Relaxed structures: Fm-3m RbF(100) on I4/mmm SrO2(001)

4 cells of RbF(100) on 5 of SrO2(001), with [01-1] along [120]; the film is strained by −0.1% and −0.1% in the plane and +0.3% along its normal. The learned potential PET-MAD placed the film on the substrate, for up to three pairs of terminations. DFT then relaxed up to 6 Å on each side of the interface, with the rest of the substrate held and the rest of the film rigid, and the same atoms of each slab alone.

The interface (28 F, 60 O, 28 Rb and 30 Sr atoms), relaxed in r2SCAN+rVV10:
146
Lattice="3.5317 7.0633 0 -7.0633 3.5317 0 0 0 51.2" pbc="T T F"
O -3.536 3.525 6.743
O -0.004 3.525 6.743
O -3.536 7.056 6.743
O -0.004 7.056 6.743
O 3.528 7.056 6.743
Sr -1.77 1.759 7.541
Sr -5.301 5.291 7.541
Sr -1.77 5.291 7.541
Sr 1.762 5.291 7.541
Sr -1.77 8.822 7.541
O -3.535 3.525 8.251
O -0.003 3.525 8.251
O -3.535 7.057 8.251
O -0.003 7.057 8.251
O 3.528 7.057 8.251
O -1.775 1.771 10.095
O -5.307 5.303 10.095
O -1.775 5.303 10.095
O 1.756 5.303 10.095
O -1.775 8.835 10.095
Sr -3.536 3.532 10.846
Sr -0.005 3.532 10.846
Sr -3.536 7.064 10.846
Sr -0.005 7.064 10.846
Sr 3.527 7.064 10.846
O -1.766 1.766 11.586
O -5.298 5.298 11.586
O -1.766 5.298 11.586
O 1.766 5.298 11.586
O -1.766 8.829 11.586
O 0 0 13.408
O -3.532 3.532 13.408
O 0 3.532 13.408
O -3.532 7.063 13.408
O 0 7.063 13.408
Sr -1.766 1.766 14.157
Sr -5.298 5.298 14.157
Sr -1.766 5.298 14.157
Sr 1.766 5.298 14.157
Sr -1.766 8.829 14.157
O 0 0 14.906
O -3.532 3.532 14.906
O 0 3.532 14.906
O -3.532 7.063 14.906
O 0 7.063 14.906
O -1.766 1.766 16.728
O -5.298 5.298 16.728
O -1.766 5.298 16.728
O 1.766 5.298 16.728
O -1.766 8.829 16.728
Sr 0 0 17.477
Sr -3.532 3.532 17.477
Sr 0 3.532 17.477
Sr -3.532 7.063 17.477
Sr 0 7.063 17.477
O -1.766 1.766 18.227
O -5.298 5.298 18.227
O -1.766 5.298 18.227
O 1.766 5.298 18.227
O -1.766 8.829 18.227
O 0 0 20.049
O -3.532 3.532 20.049
O 0 3.532 20.049
O -3.532 7.063 20.049
O 0 7.063 20.049
Sr -1.764 1.765 20.778
Sr -5.281 5.314 20.808
Sr -1.781 5.311 20.808
Sr 1.785 5.282 20.808
Sr -1.778 8.811 20.808
O -7.047 3.545 21.532
O -3.54 3.516 21.532
O -0.011 3.542 21.532
O 0.018 7.049 21.532
O -3.528 7.062 21.544
O -1.765 1.768 23.354
O -5.279 5.331 23.411
O -1.793 5.316 23.411
O 1.799 5.285 23.41
O -1.779 8.802 23.411
Sr -7.049 3.537 24.014
Sr -3.542 3.532 24.018
Sr 0 3.546 24.016
Sr 0.005 7.053 24.016
Sr -3.527 7.067 24.508
O -1.762 1.768 24.862
O -1.739 5.236 24.908
O -5.358 5.277 24.908
O 1.746 5.363 24.908
O -1.698 8.855 24.908
F -3.515 7.073 26.976
Rb 0.887 2.614 27.59
Rb -2.577 4.411 27.591
Rb 2.625 6.211 27.587
Rb -0.842 8.007 27.588
F -5.271 3.545 27.738
F 0.023 5.313 27.738
F -1.743 1.779 27.804
F 0.947 2.67 30.406
Rb -5.269 3.542 30.436
F -2.63 4.463 30.407
Rb 0.028 5.309 30.436
F 2.687 6.154 30.404
Rb -3.505 7.074 30.405
F -0.893 7.947 30.405
Rb -1.738 1.776 30.464
F -1.734 1.776 33.221
Rb 0.915 2.659 33.221
F -5.265 3.542 33.221
Rb -2.616 4.425 33.221
F 0.032 5.308 33.221
Rb 2.681 6.191 33.221
F -3.499 7.073 33.221
Rb -0.851 7.956 33.221
Rb -1.734 1.776 36.023
F 0.915 2.659 36.023
Rb -5.265 3.542 36.023
F -2.616 4.425 36.023
Rb 0.032 5.308 36.023
F 2.681 6.191 36.023
Rb -3.499 7.073 36.023
F -0.851 7.956 36.023
F -1.734 1.776 38.825
Rb 0.915 2.659 38.825
F -5.265 3.542 38.825
Rb -2.616 4.425 38.825
F 0.032 5.308 38.825
Rb 2.681 6.191 38.825
F -3.499 7.073 38.825
Rb -0.851 7.956 38.825
Rb -1.726 1.784 41.623
Rb -5.257 3.55 41.623
Rb 0.04 5.315 41.623
Rb -3.491 7.081 41.623
F 0.917 2.664 41.655
F -2.615 4.43 41.655
F 2.683 6.196 41.655
F -0.849 7.962 41.655
F -1.736 1.775 44.38
Rb 0.914 2.659 44.434
F -5.268 3.541 44.38
Rb -2.618 4.425 44.434
F 0.03 5.307 44.38
Rb 2.68 6.191 44.434
F -3.502 7.073 44.38
Rb -0.852 7.957 44.434

The strained slab of Fm-3m RbF(100) alone (28 F and 28 Rb atoms), relaxed in r2SCAN+rVV10:
56
Lattice="3.5317 7.0633 0 -7.0633 3.5317 0 0 0 30.24" pbc="T T F"
Rb 0.919 2.658 6.708
Rb -2.612 4.424 6.708
Rb 2.685 6.19 6.708
Rb -0.847 7.956 6.708
F -1.73 1.775 6.763
F -5.262 3.541 6.763
F 0.036 5.306 6.763
F -3.496 7.072 6.763
Rb -1.729 1.775 9.523
F 0.919 2.659 9.493
Rb -5.26 3.541 9.523
F -2.613 4.425 9.493
Rb 0.037 5.307 9.523
F 2.685 6.191 9.493
Rb -3.495 7.073 9.523
F -0.847 7.956 9.493
F -1.728 1.775 12.319
Rb 0.921 2.658 12.319
F -5.26 3.541 12.319
Rb -2.611 4.423 12.319
F 0.038 5.306 12.319
Rb 2.687 6.189 12.319
F -3.494 7.072 12.319
Rb -0.845 7.955 12.319
Rb -1.728 1.775 15.121
F 0.921 2.658 15.121
Rb -5.26 3.541 15.121
F -2.611 4.423 15.121
Rb 0.038 5.306 15.121
F 2.687 6.189 15.121
Rb -3.494 7.072 15.121
F -0.845 7.955 15.121
F -1.728 1.775 17.923
Rb 0.921 2.658 17.923
F -5.26 3.541 17.923
Rb -2.611 4.423 17.923
F 0.038 5.306 17.923
Rb 2.687 6.189 17.923
F -3.494 7.072 17.923
Rb -0.845 7.955 17.923
Rb -1.72 1.782 20.721
Rb -5.252 3.548 20.721
Rb 0.046 5.314 20.721
Rb -3.486 7.08 20.721
F 0.922 2.663 20.753
F -2.609 4.429 20.753
F 2.688 6.194 20.753
F -0.844 7.96 20.753
F -1.73 1.774 23.477
Rb 0.919 2.658 23.532
F -5.262 3.54 23.477
Rb -2.612 4.424 23.532
F 0.036 5.306 23.477
Rb 2.685 6.19 23.532
F -3.496 7.071 23.477
Rb -0.847 7.956 23.532
